Relaxed surfaces of ScTiHf8N12 (C2/m)

Miller indices refer to the conventional cell with roughly a = 5.4 Å, b = 9.4 Å, c = 10.8 Å, beta = 109.1°. A slab's termination, or an adsorbate's site, needn't be the most stable one. Unless it was free, the lattice is the bulk crystal's, which may come from another functional.

A (132) slab with H added as an adsorbate (1 H, 32 Hf, 48 N, 4 Sc and 4 Ti atoms), relaxed in RPBE with the first 44 atoms held:
89
Lattice="9.5813 0 0 -3.0447 12.7412 0 0 0 22.0503" pbc="T T F"
N 0.064 9.513 6.115
N 6.455 3.202 6.241
N 6.399 0.062 6.377
N -0.165 3.332 6.447
Hf 1.569 4.721 6.409
N 6.65 6.191 6.43
N 3.126 6.273 6.389
N 0.128 6.404 6.418
N 6.636 9.637 6.41
Hf 4.937 10.997 6.393
Sc 1.694 11.115 6.431
Hf -1.431 11.186 6.436
N 6.387 12.599 6.353
N 0.249 12.666 6.44
Hf 8.076 1.553 6.477
Hf 4.814 1.679 6.474
N 3.378 3.319 6.458
Hf 4.803 4.943 6.5
Hf -1.474 7.984 6.478
Hf 1.77 7.958 6.501
N 3.188 9.628 6.463
Ti 7.859 4.611 6.637
N 1.615 4.742 8.474
N 4.9 11.112 8.476
N 8.084 1.531 8.6
N 4.734 1.568 8.56
N 8.076 4.794 8.635
N 4.747 4.854 8.612
Hf 6.396 6.375 8.617
N -1.538 7.906 8.594
N 1.755 7.901 8.603
N -1.507 11.198 8.57
Hf 0.104 12.738 8.57
Sc 6.52 12.688 8.649
Hf 6.43 0.026 8.677
Hf 0.029 3.13 8.68
Hf 3.219 3.255 8.673
Hf 0.095 6.42 8.699
Ti 3.355 6.462 8.736
N 4.858 7.961 8.723
Hf 3.308 9.532 8.657
Hf 6.502 9.495 8.673
N 1.806 11.223 8.661
N 1.628 1.642 8.784
N 6.482 6.375 10.828
Ti -1.585 7.905 10.804
Hf 1.65 7.899 10.831
N 0.133 12.699 10.772
Sc 4.829 1.63 10.871
Hf 7.966 1.566 10.881
N -0.036 3.121 10.891
Hf 4.845 4.818 10.866
Hf 8.037 4.818 10.893
N -0.003 6.428 10.948
N 3.297 6.403 10.938
Hf 4.947 7.947 10.933
N 3.221 9.501 10.923
Hf -1.477 11.088 10.861
Hf 1.717 11.2 10.866
N 0.071 0.038 11.021
N 6.313 0.037 10.974
Hf 1.673 1.605 10.956
N 3.279 3.129 10.986
N 6.552 9.5 10.959
N 6.451 3.219 11.073
N 0.105 9.588 11.062
Ti 3.187 9.426 12.905
Hf -0.001 6.393 13.048
Hf 0.092 0.021 13.104
Hf 6.293 0.037 13.075
N 1.514 1.667 13.142
Hf 3.234 3.108 13.109
Sc 0.09 3.26 13.102
N 8.161 4.73 13.091
Hf 3.259 6.285 13.056
N 1.691 8.004 13.146
N 4.685 8.133 13.135
Hf 6.513 9.393 13.055
Hf 0.11 9.67 13.132
N -1.612 11.023 13.1
N 1.928 10.99 13.112
N 7.993 1.553 13.178
N 4.965 1.716 13.214
Hf 6.442 3.323 13.153
N 4.713 4.682 13.153
N -1.372 8.082 13.181
N 1.691 4.839 13.428
N 4.972 11.201 13.657
H 4.851 11.071 14.677

A (132) slab with H added as an adsorbate (1 H, 32 Hf, 48 N, 4 Sc and 4 Ti atoms), relaxed in RPBE with the first 44 atoms held:
89
Lattice="9.5813 0 0 -3.0447 12.7412 0 0 0 22.0503" pbc="T T F"
N 0.064 9.513 6.115
N 6.455 3.202 6.241
N 6.399 0.062 6.377
N -0.165 3.332 6.447
Hf 1.569 4.721 6.409
N 6.65 6.191 6.43
N 3.126 6.273 6.389
N 0.128 6.404 6.418
N 6.636 9.637 6.41
Hf 4.937 10.997 6.393
Sc 1.694 11.115 6.431
Hf -1.431 11.186 6.436
N 6.387 12.599 6.353
N 0.249 12.666 6.44
Hf 8.076 1.553 6.477
Hf 4.814 1.679 6.474
N 3.378 3.319 6.458
Hf 4.803 4.943 6.5
Hf -1.474 7.984 6.478
Hf 1.77 7.958 6.501
N 3.188 9.628 6.463
Ti 7.859 4.611 6.637
N 1.615 4.742 8.474
N 4.9 11.112 8.476
N 8.084 1.531 8.6
N 4.734 1.568 8.56
N 8.076 4.794 8.635
N 4.747 4.854 8.612
Hf 6.396 6.375 8.617
N -1.538 7.906 8.594
N 1.755 7.901 8.603
N -1.507 11.198 8.57
Hf 0.104 12.738 8.57
Sc 6.52 12.688 8.649
Hf 6.43 0.026 8.677
Hf 0.029 3.13 8.68
Hf 3.219 3.255 8.673
Hf 0.095 6.42 8.699
Ti 3.355 6.462 8.736
N 4.858 7.961 8.723
Hf 3.308 9.532 8.657
Hf 6.502 9.495 8.673
N 1.806 11.223 8.661
N 1.628 1.642 8.784
N 6.483 6.374 10.83
Ti -1.582 7.898 10.823
Hf 1.652 7.907 10.838
N 0.148 12.713 10.784
N 6.327 0.028 10.947
Sc 4.808 1.611 10.879
Hf 7.96 1.556 10.877
N -0.054 3.115 10.897
Hf 4.837 4.828 10.875
Hf 8.027 4.81 10.894
N -0.002 6.418 10.949
N 3.3 6.423 10.941
Hf 4.961 7.952 10.925
N 3.238 9.513 10.915
N 6.57 9.498 10.942
Hf -1.466 11.082 10.854
Hf 1.721 11.202 10.866
N 0.083 0.034 10.991
Hf 1.663 1.599 10.969
N 3.267 3.155 10.971
N 6.421 3.194 11.113
N 0.117 9.583 11.061
Ti 3.292 9.528 12.898
Hf -0.014 6.386 13.046
Hf 6.477 9.445 13.045
Hf 3.441 12.604 13.047
N 1.524 1.69 13.13
Sc 0.021 3.199 13.111
Hf 3.104 3.267 13.084
N 4.709 4.693 13.15
N 8.113 4.706 13.111
Hf 3.272 6.383 13.053
N 1.691 7.994 13.145
N 4.697 8.118 13.125
Hf 0.128 9.633 13.13
N -1.591 11.031 13.102
N 1.927 11.007 13.111
Hf -2.986 12.673 13.084
N 7.995 1.546 13.188
Hf 6.419 3.324 13.176
N -1.371 8.073 13.156
N 4.911 1.688 13.316
N 4.954 11.149 13.331
N 1.682 4.847 13.421
H 4.24 1.014 13.716

A (132) slab with H added as an adsorbate (1 H, 32 Hf, 48 N, 4 Sc and 4 Ti atoms), relaxed in RPBE with the first 44 atoms held:
89
Lattice="9.5813 0 0 -3.0447 12.7412 0 0 0 22.0503" pbc="T T F"
N 0.064 9.513 6.115
N 6.455 3.202 6.241
N 6.399 0.062 6.377
N -0.165 3.332 6.447
Hf 1.569 4.721 6.409
N 6.65 6.191 6.43
N 3.126 6.273 6.389
N 0.128 6.404 6.418
N 6.636 9.637 6.41
Hf 4.937 10.997 6.393
Sc 1.694 11.115 6.431
Hf -1.431 11.186 6.436
N 6.387 12.599 6.353
N 0.249 12.666 6.44
Hf 8.076 1.553 6.477
Hf 4.814 1.679 6.474
N 3.378 3.319 6.458
Hf 4.803 4.943 6.5
Hf -1.474 7.984 6.478
Hf 1.77 7.958 6.501
N 3.188 9.628 6.463
Ti 7.859 4.611 6.637
N 1.615 4.742 8.474
N 4.9 11.112 8.476
N 8.084 1.531 8.6
N 4.734 1.568 8.56
N 8.076 4.794 8.635
N 4.747 4.854 8.612
Hf 6.396 6.375 8.617
N -1.538 7.906 8.594
N 1.755 7.901 8.603
N -1.507 11.198 8.57
Hf 0.104 12.738 8.57
Sc 6.52 12.688 8.649
Hf 6.43 0.026 8.677
Hf 0.029 3.13 8.68
Hf 3.219 3.255 8.673
Hf 0.095 6.42 8.699
Ti 3.355 6.462 8.736
N 4.858 7.961 8.723
Hf 3.308 9.532 8.657
Hf 6.502 9.495 8.673
N 1.806 11.223 8.661
N 1.628 1.642 8.784
N 6.476 6.366 10.826
Ti -1.6 7.859 10.811
Hf 1.664 7.917 10.85
N 0.118 12.679 10.759
Hf 7.915 1.603 10.9
Sc 4.837 1.681 10.925
N -0.063 3.101 10.888
Hf 4.852 4.816 10.888
Hf 7.994 4.755 10.921
N -0.005 6.437 10.939
Hf 4.928 7.955 10.933
N 3.262 9.541 10.914
N 6.594 9.465 10.936
Hf -1.456 11.075 10.882
Hf 1.728 11.205 10.873
N 0.081 0.011 10.983
N 6.286 0.069 10.958
Hf 1.644 1.593 10.982
N 3.256 3.135 10.977
N 6.444 3.219 11.036
N 3.294 6.424 10.962
N 0.147 9.587 11.076
Ti 3.496 9.742 12.915
Hf -0.023 6.362 13.045
Hf 6.29 0.058 13.09
N 8.007 1.471 13.122
N 1.506 1.673 13.104
Hf 3.164 3.145 13.122
N 4.678 4.704 13.146
N 8.165 4.72 13.054
Hf 3.219 6.346 13.075
N 1.616 7.917 13.122
N 4.684 8.145 13.114
Hf 6.541 9.374 13.051
Hf 0.193 9.603 13.142
N -1.62 10.997 13.079
N 1.923 11.001 13.103
Hf 6.509 12.644 13.065
N 4.946 1.753 13.167
Sc 0.038 3.204 13.155
N -1.37 8.053 13.152
N 4.883 11.125 13.301
Hf 6.355 3.385 13.394
N 1.682 4.814 13.427
H 6.734 3.217 15.275

A (132) slab with S added as an adsorbate (32 Hf, 48 N, 1 S, 4 Sc and 4 Ti atoms), relaxed in RPBE with the first 44 atoms held:
89
Lattice="9.5813 0 0 -3.0447 12.7412 0 0 0 22.0503" pbc="T T F"
N 0.064 9.513 6.115
N 6.455 3.202 6.241
N 6.399 0.062 6.377
N -0.165 3.332 6.447
Hf 1.569 4.721 6.409
N 6.65 6.191 6.43
N 3.126 6.273 6.389
N 0.128 6.404 6.418
N 6.636 9.637 6.41
Hf 4.937 10.997 6.393
Sc 1.694 11.115 6.431
Hf -1.431 11.186 6.436
N 6.387 12.599 6.353
N 0.249 12.666 6.44
Hf 8.076 1.553 6.477
Hf 4.814 1.679 6.474
N 3.378 3.319 6.458
Hf 4.803 4.943 6.5
Hf -1.474 7.984 6.478
Hf 1.77 7.958 6.501
N 3.188 9.628 6.463
Ti 7.859 4.611 6.637
N 1.615 4.742 8.474
N 4.9 11.112 8.476
N 8.084 1.531 8.6
N 4.734 1.568 8.56
N 8.076 4.794 8.635
N 4.747 4.854 8.612
Hf 6.396 6.375 8.617
N -1.538 7.906 8.594
N 1.755 7.901 8.603
N -1.507 11.198 8.57
Hf 0.104 12.738 8.57
Sc 6.52 12.688 8.649
Hf 6.43 0.026 8.677
Hf 0.029 3.13 8.68
Hf 3.219 3.255 8.673
Hf 0.095 6.42 8.699
Ti 3.355 6.462 8.736
N 4.858 7.961 8.723
Hf 3.308 9.532 8.657
Hf 6.502 9.495 8.673
N 1.806 11.223 8.661
N 1.628 1.642 8.784
N -0.109 3.069 10.792
N 6.488 6.358 10.822
Ti -1.587 7.865 10.816
N 0.115 12.687 10.765
N 6.27 0.073 10.949
Hf 7.923 1.603 10.946
Hf 8.023 4.729 10.943
Hf 4.853 4.811 10.919
N 0.01 6.432 10.931
Hf 1.681 7.913 10.851
Hf 4.931 7.953 10.932
N 3.269 9.537 10.914
N 6.596 9.461 10.94
Hf -1.459 11.091 10.893
Hf 1.713 11.185 10.872
N 0.092 0.018 10.994
Hf 1.592 1.652 11.02
Sc 4.801 1.664 10.972
N 3.235 3.145 11.01
N 3.307 6.418 10.983
N 6.438 3.224 11.113
N 0.145 9.584 11.068
Ti 3.494 9.725 12.915
N 7.98 1.373 13.049
N 8.235 4.74 13.002
Hf 0.006 6.346 13.046
Hf 6.274 0.034 13.115
Hf 3.242 6.36 13.108
N 1.638 7.932 13.114
N -1.358 8.045 13.137
N 4.694 8.131 13.117
Hf 6.542 9.367 13.055
Hf 0.186 9.592 13.138
N -1.615 10.987 13.078
N 1.92 10.997 13.082
Hf 6.508 12.639 13.084
N 1.442 1.713 13.155
N 4.943 1.74 13.196
Hf 3.122 3.175 13.164
N 4.681 4.698 13.168
N 4.884 11.098 13.314
Hf 6.386 3.351 13.427
N 1.696 4.837 13.541
Sc -0.069 3.214 13.682
S 7.702 3.098 15.531

A (132) slab with S added as an adsorbate (32 Hf, 48 N, 1 S, 4 Sc and 4 Ti atoms), relaxed in RPBE with the first 44 atoms held:
89
Lattice="9.5813 0 0 -3.0447 12.7412 0 0 0 22.0503" pbc="T T F"
N 0.064 9.513 6.115
N 6.455 3.202 6.241
N 6.399 0.062 6.377
N -0.165 3.332 6.447
Hf 1.569 4.721 6.409
N 6.65 6.191 6.43
N 3.126 6.273 6.389
N 0.128 6.404 6.418
N 6.636 9.637 6.41
Hf 4.937 10.997 6.393
Sc 1.694 11.115 6.431
Hf -1.431 11.186 6.436
N 6.387 12.599 6.353
N 0.249 12.666 6.44
Hf 8.076 1.553 6.477
Hf 4.814 1.679 6.474
N 3.378 3.319 6.458
Hf 4.803 4.943 6.5
Hf -1.474 7.984 6.478
Hf 1.77 7.958 6.501
N 3.188 9.628 6.463
Ti 7.859 4.611 6.637
N 1.615 4.742 8.474
N 4.9 11.112 8.476
N 8.084 1.531 8.6
N 4.734 1.568 8.56
N 8.076 4.794 8.635
N 4.747 4.854 8.612
Hf 6.396 6.375 8.617
N -1.538 7.906 8.594
N 1.755 7.901 8.603
N -1.507 11.198 8.57
Hf 0.104 12.738 8.57
Sc 6.52 12.688 8.649
Hf 6.43 0.026 8.677
Hf 0.029 3.13 8.68
Hf 3.219 3.255 8.673
Hf 0.095 6.42 8.699
Ti 3.355 6.462 8.736
N 4.858 7.961 8.723
Hf 3.308 9.532 8.657
Hf 6.502 9.495 8.673
N 1.806 11.223 8.661
N 1.628 1.642 8.784
N 6.298 0.108 10.823
N 6.477 6.369 10.835
Ti -1.606 7.846 10.806
N 0.128 12.683 10.757
N -0.087 3.091 10.866
Hf 4.842 4.826 10.891
Hf 7.995 4.763 10.929
N -0.007 6.429 10.949
Hf 1.666 7.924 10.854
Hf 4.921 7.974 10.944
N 6.606 9.465 10.942
N 3.275 9.565 10.928
Hf -1.428 11.068 10.886
Hf 1.784 11.24 10.936
N 0.096 0.003 10.98
Hf 1.654 1.584 10.972
Hf 7.909 1.57 10.956
Sc 4.842 1.654 10.952
N 3.247 3.147 10.95
N 3.3 6.431 10.975
N 6.436 3.224 11.134
N 0.183 9.608 11.096
Ti 3.565 9.833 12.946
N 8.035 1.431 13.027
N 4.843 1.75 13.038
N 1.496 1.672 13.096
Hf 3.169 3.137 13.099
N 8.128 4.685 13.109
Hf -0.022 6.367 13.052
Hf 3.214 6.358 13.085
N 1.6 7.899 13.141
N 4.685 8.174 13.116
Hf 6.567 9.372 13.063
N -1.596 10.995 13.071
N 1.953 11.049 13.136
Hf 6.536 12.636 13.07
Sc 0.067 3.224 13.16
N 4.681 4.696 13.177
N -1.359 8.059 13.169
Hf 0.217 9.601 13.16
Hf 6.353 3.362 13.384
N 1.66 4.816 13.409
N 4.933 11.133 13.373
Hf 6.255 0.241 13.564
S 6.479 1.752 15.531

A (132) slab with S added as an adsorbate (32 Hf, 48 N, 1 S, 4 Sc and 4 Ti atoms), relaxed in RPBE with the first 44 atoms held:
89
Lattice="9.5813 0 0 -3.0447 12.7412 0 0 0 22.0503" pbc="T T F"
N 0.064 9.513 6.115
N 6.455 3.202 6.241
N 6.399 0.062 6.377
N -0.165 3.332 6.447
Hf 1.569 4.721 6.409
N 6.65 6.191 6.43
N 3.126 6.273 6.389
N 0.128 6.404 6.418
N 6.636 9.637 6.41
Hf 4.937 10.997 6.393
Sc 1.694 11.115 6.431
Hf -1.431 11.186 6.436
N 6.387 12.599 6.353
N 0.249 12.666 6.44
Hf 8.076 1.553 6.477
Hf 4.814 1.679 6.474
N 3.378 3.319 6.458
Hf 4.803 4.943 6.5
Hf -1.474 7.984 6.478
Hf 1.77 7.958 6.501
N 3.188 9.628 6.463
Ti 7.859 4.611 6.637
N 1.615 4.742 8.474
N 4.9 11.112 8.476
N 8.084 1.531 8.6
N 4.734 1.568 8.56
N 8.076 4.794 8.635
N 4.747 4.854 8.612
Hf 6.396 6.375 8.617
N -1.538 7.906 8.594
N 1.755 7.901 8.603
N -1.507 11.198 8.57
Hf 0.104 12.738 8.57
Sc 6.52 12.688 8.649
Hf 6.43 0.026 8.677
Hf 0.029 3.13 8.68
Hf 3.219 3.255 8.673
Hf 0.095 6.42 8.699
Ti 3.355 6.462 8.736
N 4.858 7.961 8.723
Hf 3.308 9.532 8.657
Hf 6.502 9.495 8.673
N 1.806 11.223 8.661
N 1.628 1.642 8.784
N 6.479 6.385 10.813
N 6.649 9.422 10.83
N 0.122 12.683 10.765
Sc 4.797 1.627 10.892
Hf 7.94 1.568 10.867
N -0.07 3.11 10.885
Hf 4.809 4.837 10.881
Hf 8.022 4.808 10.89
N -0.001 6.415 10.923
Hf 1.649 7.94 10.87
N 3.29 9.544 10.942
Hf -1.445 11.034 10.923
Hf 1.697 11.156 10.904
N 0.039 0.04 10.972
N 6.283 0.058 10.966
Hf 1.645 1.577 10.97
N 3.259 3.142 10.975
N 3.326 6.462 10.966
Ti -1.523 7.953 11.017
Hf 4.994 8.014 11.01
N 6.42 3.234 11.073
N 0.133 9.572 11.125
N -1.379 7.964 12.907
Ti 3.535 9.765 12.956
N -1.712 11.043 12.981
Hf 6.275 0.056 13.086
N 7.955 1.536 13.149
N 1.493 1.665 13.104
Hf 3.175 3.139 13.101
Sc 0.035 3.184 13.108
N 4.686 4.7 13.142
N 8.142 4.696 13.09
Hf 0.034 6.298 13.052
Hf 3.237 6.361 13.088
N 1.916 10.985 13.129
Hf 6.506 12.65 13.059
N 4.933 1.736 13.193
Hf 6.385 3.345 13.153
N 1.614 7.915 13.178
N 4.731 8.163 13.153
N 1.683 4.826 13.395
Hf 0.213 9.584 13.38
N 4.88 11.139 13.373
Hf 6.653 9.382 13.518
S -1.376 9.418 15.482

A (132) slab (32 Hf, 48 N, 4 Sc and 4 Ti atoms), relaxed in RPBE with the first 44 atoms held:
88
Lattice="9.5813 0 0 -3.0447 12.7412 0 0 0 22.0503" pbc="T T F"
N 0.064 9.513 6.115
N 6.455 3.202 6.241
N 6.399 0.062 6.377
N -0.165 3.332 6.447
Hf 1.569 4.721 6.409
N 6.65 6.191 6.43
N 3.126 6.273 6.389
N 0.128 6.404 6.418
N 6.636 9.637 6.41
Hf 4.937 10.997 6.393
Sc 1.694 11.115 6.431
Hf -1.431 11.186 6.436
N 6.387 12.599 6.353
N 0.249 12.666 6.44
Hf 8.076 1.553 6.477
Hf 4.814 1.679 6.474
N 3.378 3.319 6.458
Hf 4.803 4.943 6.5
Hf -1.474 7.984 6.478
Hf 1.77 7.958 6.501
N 3.188 9.628 6.463
Ti 7.859 4.611 6.637
N 1.615 4.742 8.474
N 4.9 11.112 8.476
N 8.084 1.531 8.6
N 4.734 1.568 8.56
N 8.076 4.794 8.635
N 4.747 4.854 8.612
Hf 6.396 6.375 8.617
N -1.538 7.906 8.594
N 1.755 7.901 8.603
N -1.507 11.198 8.57
Hf 0.104 12.738 8.57
Sc 6.52 12.688 8.649
Hf 6.43 0.026 8.677
Hf 0.029 3.13 8.68
Hf 3.219 3.255 8.673
Hf 0.095 6.42 8.699
Ti 3.355 6.462 8.736
N 4.858 7.961 8.723
Hf 3.308 9.532 8.657
Hf 6.502 9.495 8.673
N 1.806 11.223 8.661
N 1.628 1.642 8.784
N 6.479 6.374 10.83
Ti -1.601 7.868 10.817
Hf 1.658 7.914 10.849
N 0.129 12.692 10.768
Sc 4.812 1.64 10.899
Hf 7.95 1.563 10.873
N -0.053 3.11 10.89
Hf 4.836 4.836 10.876
Hf 8.03 4.798 10.892
N -0.001 6.43 10.946
Hf 4.937 7.96 10.933
N 3.263 9.539 10.916
N 6.592 9.475 10.938
Hf -1.461 11.078 10.875
Hf 1.726 11.2 10.869
N 0.064 0.023 10.991
N 6.297 0.06 10.951
Hf 1.65 1.593 10.979
N 3.262 3.135 10.979
N 3.294 6.427 10.955
N 6.436 3.223 11.074
N 0.141 9.59 11.079
Ti 3.479 9.725 12.916
Hf -0.015 6.374 13.048
Hf 6.305 0.038 13.073
N 1.505 1.665 13.111
Hf 3.19 3.142 13.114
Sc 0.062 3.217 13.119
N 4.698 4.694 13.14
N 8.146 4.705 13.089
Hf 3.227 6.347 13.072
N 1.624 7.927 13.135
N 4.685 8.141 13.122
Hf 6.535 9.388 13.051
Hf 0.188 9.611 13.144
N -1.625 11.014 13.093
N 1.92 10.999 13.106
Hf 6.526 12.656 13.076
N 7.981 1.532 13.174
N 4.946 1.733 13.199
Hf 6.402 3.334 13.156
N -1.371 8.056 13.154
N 4.882 11.132 13.313
N 1.689 4.82 13.436
